Relaxed point defects in K5Ba3Zr4Bi4O24 (P-43m)

Each is one defect in a periodic cell, named by the atoms that it adds and removes. Nearby atoms may have rearranged, and its site needn't be the most stable one. Unless it was free, the lattice is the bulk crystal's, which may come from another functional.

One O vacancy (Ba6Bi8K10O47Zr8), relaxed in r2SCAN:
79
Lattice="8.3593 8.3593 0 8.3593 0 8.3593 -16.7186 -16.7186 -16.7186" pbc="T T T"
O -10.485 -10.485 -16.715
Zr -14.646 -14.646 -14.852
O -10.464 -12.535 -14.632
O -8.36 -10.477 -14.599
Zr -10.43 -10.43 -14.647
O -12.596 -14.629 -14.51
O -6.241 -8.308 -14.459
Ba -8.373 -12.526 -12.563
K -12.474 -12.474 -12.545
O -10.454 -10.454 -12.548
K -8.424 -8.424 -12.549
O -6.245 -8.308 -10.67
O -4.238 -6.273 -10.614
O -8.351 -10.481 -10.481
Zr -6.288 -10.459 -10.453
O -2.126 -8.348 -10.476
O -2.105 -4.189 -10.451
Zr -10.409 -14.639 -10.45
Bi -10.443 -10.443 -10.449
O -4.186 -10.444 -10.444
Bi -6.282 -6.282 -10.297
O -6.232 -10.488 -8.368
O -2.12 -6.234 -8.37
K -0.033 -4.137 -8.388
O -2.125 -2.125 -8.362
K -4.148 -8.379 -8.329
O -6.235 -6.235 -8.312
Ba -4.148 -4.148 -8.319
K -0.035 -0.035 -8.319
O -4.175 -10.464 -6.273
Bi -6.272 -10.447 -6.273
O -4.18 -6.261 -6.273
Bi -2.078 -6.275 -6.271
O -2.084 -4.174 -6.279
Zr -2.067 -2.067 -6.305
O -6.229 -8.356 -6.233
O -2.117 -8.36 -6.24
O 2.09 -4.237 -6.151
O 0 -2.128 -6.249
Zr 2.076 2.076 -6.245
O 0.051 -6.241 -6.1
Ba -4.167 -8.373 -4.204
O -2.136 -6.256 -4.171
K -4.171 -4.171 -4.198
Ba -0.077 -4.098 -4.189
O -2.091 -2.091 -4.188
O 2.09 -2.07 -4.174
K -0.003 -0.003 -4.199
O 2.104 2.104 -4.192
O 0.051 -6.245 -2.311
O 2.086 -4.238 -2.255
O -2.122 -8.351 -2.122
O -2.084 -4.186 -2.085
Bi -2.078 -2.078 -2.079
O 0.011 -2.126 -2.117
O 4.17 -2.105 -2.091
Zr 2.08 -2.05 -2.09
O 2.13 0.005 -2.126
Bi 2.086 2.086 -2.142
O 4.178 2.1 -2.077
Zr 6.26 2.072 -2.094
O 2.126 -2.12 -0.01
K 4.222 -0.033 -0.029
O 2.105 2.105 -0.046
O 6.231 2.127 -0.009
Ba 4.229 4.229 -0.027
K 8.34 4.211 0.031
K 8.31 8.31 -0.034
O 2.098 -4.18 2.086
O 4.186 -2.084 2.08
O 6.231 0 2.11
Bi 6.272 2.087 2.087
O 8.363 2.13 2.127
Bi 10.443 6.282 2.089
Ba 4.261 -0.077 4.17
O 6.289 2.09 4.186
O 10.463 6.223 4.188
O 8.364 2.13 6.233
O 10.46 4.178 6.282
